Relaxed surfaces of NaCu3Mn4O12 (Im-3)

Miller indices refer to the conventional cell with roughly a = 7.2 Å. A slab's termination, or an adsorbate's site, needn't be the most stable one. Unless it was free, the lattice is the bulk crystal's, which may come from another functional.

A (100) slab (9 Cu, 12 Mn, 3 Na and 36 O atoms, net moment 36.3 μB), relaxed in r2SCAN with the first 28 atoms held:
60
Lattice="7.137 0 0 0 7.137 0 0 0 25.5254" pbc="T T F"
Na 0 0 10.978
Cu 3.568 0 10.978
O 1.295 2.196 10.978
O 5.842 2.196 10.978
Cu 0 3.568 10.978
Cu 3.568 3.568 10.978
O 1.295 4.941 10.978
O 5.842 4.941 10.978
O 2.196 0 12.273
O 4.941 0 12.273
O 3.568 2.274 12.351
O 3.568 4.863 12.351
Mn 1.784 1.784 12.763
Mn 5.353 1.784 12.763
Mn 1.784 5.353 12.763
Mn 5.353 5.353 12.763
O 0 1.295 13.174
O 0 5.842 13.174
O 1.373 3.568 13.252
O 5.764 3.568 13.252
Cu 0 0 14.547
Cu 3.568 0 14.547
O 2.274 1.373 14.547
O 4.863 1.373 14.547
Cu 0 3.568 14.547
Na 3.568 3.568 14.547
O 2.274 5.764 14.547
O 4.863 5.764 14.547
Cu 0 3.568 8.185
O 1.776 3.568 8.326
O 5.36 3.568 8.316
O 0.002 1.742 8.423
O 0.002 5.395 8.423
Mn 5.298 1.801 9.135
Mn 5.298 5.336 9.135
Mn 1.833 1.805 9.152
Mn 1.833 5.332 9.152
O 2.097 0 9.512
O 5.037 0 9.509
O 3.565 2.177 9.614
O 3.565 4.96 9.614
O 1.369 3.568 15.804
O 5.784 3.568 15.793
O 7.129 1.306 15.863
O 7.129 5.831 15.863
Mn 5.369 1.681 16.328
Mn 5.369 5.456 16.328
Mn 1.735 1.753 16.444
Mn 1.735 5.384 16.444
O 3.576 2.235 16.778
O 3.576 4.902 16.778
O 2.077 0 16.92
O 5.091 0 16.939
Cu 4.363 3.568 17.741
O 1.154 2.207 18.076
O 5.695 2.318 18.127
Cu 7.093 3.568 18.076
O 5.695 4.819 18.127
O 1.154 4.93 18.076
Na 0.059 0 18.314

A (100) slab (9 Cu, 12 Mn, 3 Na and 36 O atoms, net moment 31 μB), relaxed in r2SCAN with the first 20 atoms held:
60
Lattice="7.137 0 0 0 7.137 0 0 0 24.2307" pbc="T T F"
Cu 0 0 10.978
Cu 3.568 0 10.978
O 2.274 1.373 10.978
O 4.863 1.373 10.978
Cu 0 3.568 10.978
Na 3.568 3.568 10.978
O 2.274 5.764 10.978
O 4.863 5.764 10.978
O 1.373 3.568 12.273
O 5.764 3.568 12.273
O 0 1.295 12.351
O 0 5.842 12.351
Mn 1.784 1.784 12.763
Mn 5.353 1.784 12.763
Mn 1.784 5.353 12.763
Mn 5.353 5.353 12.763
O 3.568 2.274 13.174
O 3.568 4.863 13.174
O 2.196 0 13.252
O 4.941 0 13.252
Na 7.124 0 7.072
O 5.959 2.237 7.402
O 1.386 2.307 7.387
Cu 0.035 3.568 7.383
O 1.386 4.83 7.387
O 5.959 4.899 7.402
Cu 2.848 3.568 7.603
Cu 3.569 0 8.168
O 1.791 0 8.512
O 5.341 0 8.479
O 3.588 2.001 8.544
O 3.588 5.136 8.544
Mn 5.457 1.835 9.076
Mn 5.457 5.302 9.076
Mn 1.698 1.78 9.189
Mn 1.698 5.357 9.189
O 0.008 1.417 9.691
O 1.495 3.568 9.722
O 5.646 3.568 9.691
O 0.008 5.72 9.691
O 1.268 2.216 14.538
O 5.874 2.218 14.545
Cu 0.001 3.568 14.489
O 1.268 4.921 14.538
O 5.874 4.919 14.545
Na 7.136 0 14.579
Cu 3.571 3.568 14.554
Cu 3.572 0 14.709
O 3.571 2.195 15.815
O 3.571 4.942 15.815
O 2.157 0 16.068
O 4.987 0 16.072
Mn 1.692 1.865 16.268
Mn 5.454 1.865 16.272
Mn 1.692 5.272 16.268
Mn 5.454 5.272 16.272
O 0.004 1.42 16.757
O 0.004 5.717 16.757
O 1.577 3.568 16.891
O 5.563 3.568 16.897

A (110) slab (9 Cu, 12 Mn, 3 Na and 36 O atoms, net moment 30 μB), relaxed in r2SCAN with the first 24 atoms held:
60
Lattice="6.1808 0 0 -2.0603 5.8273 0 0 0 29.3228" pbc="T T F"
O -0.52 1.954 11.82
O 2.105 5.666 11.82
O 2.015 1.264 12.457
O 3.6 3.506 12.457
O -0.045 4.402 12.735
Na 0 0 13.372
Mn 3.09 0 13.372
Mn -1.03 2.914 13.372
Cu 2.06 2.914 13.372
O 4.166 1.425 14.009
O 0.52 2.321 14.288
O 2.105 4.563 14.288
O 2.015 0.161 14.925
O 4.641 3.874 14.925
O 5.661 0.368 15.84
Mn 1.03 1.457 15.895
Cu 4.121 1.457 15.895
Cu 0 4.37 15.895
Mn 3.09 4.37 15.895
O 2.58 2.546 15.951
O 0.045 2.753 16.866
O 1.54 4.867 16.866
O 1.54 0.592 17.503
O 4.075 4.178 17.503
O 1.565 0.554 7.442
O 4.12 4.168 7.442
O 4.007 1.537 7.735
Na 2.033 2.933 8.185
Cu -2.038 5.811 8.27
Mn 2.97 0.157 8.411
Mn 4.963 2.975 8.411
O 0.125 4.282 8.868
O 0.065 1.639 9.167
O 2.597 5.22 9.167
O 2.562 0.955 9.932
O 4.074 3.094 9.932
Mn 0.977 1.466 10.835
O 1.54 3.281 10.787
Cu 0.011 4.363 10.813
Mn 3.064 4.418 10.835
Cu 4.108 1.465 10.889
O -1.552 5.468 10.872
O 4.08 1.486 17.808
Mn 3.042 0.018 18.422
Cu 6.167 0.01 18.383
Na 2.052 2.919 18.393
Mn 5.118 2.954 18.422
O 0.06 4.328 19.067
O 0.072 1.667 19.303
O 2.573 5.204 19.303
O 2.543 0.971 20.026
O 4.053 3.106 20.026
Mn 0.845 1.5 20.886
Mn 2.988 4.531 20.886
Cu 4.074 1.49 20.958
Cu 0.003 4.368 21.039
O 1.56 3.267 21.149
O -1.554 5.469 21.186
O -0.567 2.058 21.796
O 1.992 5.676 21.796

A (310) slab (15 Cu, 20 Mn, 5 Na and 60 O atoms, net moment 55.7 μB), relaxed in r2SCAN with the first 39 atoms held:
100
Lattice="7.137 0 0 -3.5685 11.2845 0 0 0 26.6989" pbc="T T F"
O 2.274 1.563 11.216
O 4.863 1.563 11.216
Mn 1.784 3.385 11.39
Mn 5.353 3.385 11.39
Cu 0 9.028 11.39
Na 3.568 9.028 11.39
O -1.295 5.208 11.564
O 1.295 5.208 11.564
O 0 2.84 11.724
O -1.373 10.256 11.799
O 1.373 10.256 11.799
O 3.568 6.535 11.924
Cu 0 1.128 12.518
Cu 3.568 1.128 12.518
Mn -1.784 6.771 12.518
Mn 1.784 6.771 12.518
O 0 7.006 13.113
O 2.196 3.285 13.237
O 4.941 3.285 13.237
O 3.568 10.701 13.312
O -2.274 8.333 13.473
O 2.274 8.333 13.473
Na 0 4.514 13.647
Cu 3.568 4.514 13.647
Mn -1.784 10.156 13.647
Mn 1.784 10.156 13.647
O 2.274 0.694 13.821
O 4.863 0.694 13.821
O 0 9.611 13.981
O 2.196 5.742 14.056
O 4.941 5.742 14.056
O 0 2.021 14.181
Mn 1.784 2.257 14.775
Mn 5.353 2.257 14.775
Cu 0 7.899 14.775
Cu 3.568 7.899 14.775
O 3.568 2.492 15.37
O -2.196 10.056 15.494
O 2.196 10.056 15.494
O 0 4.335 7.338
O 3.568 4.393 7.865
Mn 1.689 4.491 8.023
Mn 5.448 4.491 8.023
O 0 8.101 8.291
O 1.321 1.021 8.731
O 5.816 1.021 8.731
Cu 0 9.821 8.78
O -1.453 6.006 8.98
O 1.453 6.006 8.98
O -1.821 9.75 9.004
O 1.821 9.75 9.004
Cu 0 2.18 9.103
Na 3.568 2.276 9.063
Mn -1.758 7.848 9.076
Mn 1.758 7.848 9.076
O 3.568 7.46 9.274
O 1.373 3.382 9.48
O 5.764 3.382 9.48
O 3.568 0.105 9.568
Mn 1.741 0.109 10.191
Mn 5.396 0.109 10.191
Cu 0 5.645 10.246
Cu 3.568 5.726 10.19
O 0 0.086 10.832
O 3.568 3.939 10.899
O -1.339 7.813 10.984
O 1.339 7.813 10.984
O 0 6.205 15.511
O 1.276 3.828 15.772
O 5.861 3.828 15.772
Na 0 11.264 15.914
Cu 3.568 11.272 15.869
Mn -1.788 5.666 15.986
Mn 1.788 5.666 15.986
O -2.276 7.472 16.042
O 2.276 7.472 16.042
O 1.427 1.169 16.272
O 5.71 1.169 16.272
O 0 8.786 16.387
O 3.568 5.095 16.487
Mn -1.887 9.025 17.013
Mn 1.887 9.025 17.013
Cu 0 3.453 17.088
Cu 3.568 3.328 17.209
O -1.333 5.69 17.728
O 1.333 5.69 17.728
O 3.568 9.083 17.681
Mn 1.681 1.213 18.039
Mn 5.456 1.213 18.039
O 3.568 1.662 18.1
Cu 0 6.842 18.137
O -1.363 10.565 18.057
O 1.363 10.565 18.057
O 1.39 2.949 18.192
O 5.747 2.949 18.192
Na 3.568 6.745 18.325
O 0 0.735 18.506
O -1.251 8.137 18.628
O 1.251 8.137 18.628
Cu 0 9.517 18.652

A (301) slab (15 Cu, 20 Mn, 5 Na and 60 O atoms, net moment 56.6 μB), relaxed in r2SCAN with the first 38 atoms held:
100
Lattice="7.137 0 0 3.5685 11.2845 0 0 0 25.7566" pbc="T T F"
O 1.373 0.409 10.931
O 5.764 0.409 10.931
Mn 1.784 2.257 11.031
Mn 5.353 2.257 11.031
Cu 3.568 7.899 11.031
Cu 7.137 7.899 11.031
O 2.196 4.104 11.131
O 4.941 4.104 11.131
O 5.842 9.202 11.465
O 8.432 9.202 11.465
O 7.137 2.591 11.576
O 3.568 6.237 11.924
Cu 0 0 12.159
Na 3.568 0 12.159
Mn 1.784 5.642 12.159
Mn 5.353 5.642 12.159
O 7.137 5.048 12.395
O 3.568 8.693 12.743
O 2.274 2.083 12.854
O 4.863 2.083 12.854
O 5.764 7.18 13.188
O 8.51 7.18 13.188
Cu 3.568 3.385 13.288
Cu 7.137 3.385 13.288
Mn 5.353 9.028 13.288
Mn 8.921 9.028 13.288
O 4.941 10.875 13.388
O 9.333 10.875 13.388
O 2.274 4.688 13.722
O 4.863 4.688 13.722
O 7.137 9.362 13.833
O 7.137 1.723 14.181
Mn 1.784 1.128 14.416
Mn 5.353 1.128 14.416
Na 3.568 6.771 14.416
Cu 7.137 6.771 14.416
O 3.568 0.534 14.652
O 7.137 4.18 15
O 7.135 3.492 7.104
Na 3.565 9.597 7.449
O 3.567 2.701 7.589
Mn 1.747 3.377 7.693
Mn 5.385 3.379 7.691
O 7.138 6.884 8.056
Cu 7.135 8.833 8.325
O 4.877 11.247 8.344
O 9.39 11.249 8.346
O 2.121 4.991 8.489
O 5.007 4.989 8.482
O 5.339 8.726 8.546
O 8.93 8.724 8.549
Cu 3.571 1.085 8.661
Cu 7.135 1.137 8.797
Mn 5.333 6.818 8.761
Mn 8.935 6.817 8.771
O 1.273 2.397 9.211
O 5.862 2.399 9.213
O 3.565 6.99 9.305
O 7.135 10.58 9.332
Cu 3.567 4.582 9.824
Mn 5.253 10.235 9.833
Mn 9.016 10.233 9.836
Na 7.136 4.531 9.981
O 3.567 9.632 10.18
O 3.568 1.889 10.458
O 5.867 6.624 10.614
O 8.4 6.627 10.602
O 4.845 8.82 15.094
O 9.383 8.83 15.092
Mn 5.39 4.476 15.508
Cu 3.553 10.08 15.453
Cu 7.143 10.124 15.501
O 2.213 2.626 15.556
O 4.959 2.6 15.567
O 5.772 6.334 15.594
O 8.527 6.379 15.608
Mn 1.733 4.536 15.653
O 1.272 0.086 15.888
O 5.841 0.067 15.911
O 3.568 4.767 16.17
O 7.108 8.47 16.311
Cu 3.566 2.124 16.791
Mn 8.839 7.898 16.808
Mn 5.337 8.028 16.754
O 3.546 7.338 16.956
O 7.108 10.864 17.142
O 5.694 4.484 17.434
O 8.334 4.469 17.359
Cu 4.345 5.779 17.475
Na 7.129 2.526 17.564
Mn 5.347 11.226 17.574
Mn 9.109 11.207 17.639
Cu 7.079 5.706 17.787
O 4.993 9.422 17.755
O 9.165 9.463 17.794
O 2.237 1.61 17.945
O 4.856 1.492 17.969
O 7.131 0.277 18.222
O 5.655 6.851 18.218
O 8.291 6.971 18.181
